Relaxed crystal structures

MnAu7 (I4/mmm), relaxed in r2SCAN:
{"group": "I4/mmm", "cell": {"a": 4.104, "c": 16.403}, "sites": [["Mn", "2a", 0, 0, 0], ["Au", "2b", 0, 0, 0.5], ["Au", "4e", 0, 0, 0.2519], ["Au", "8g", 0, 0.5, 0.1215]]}
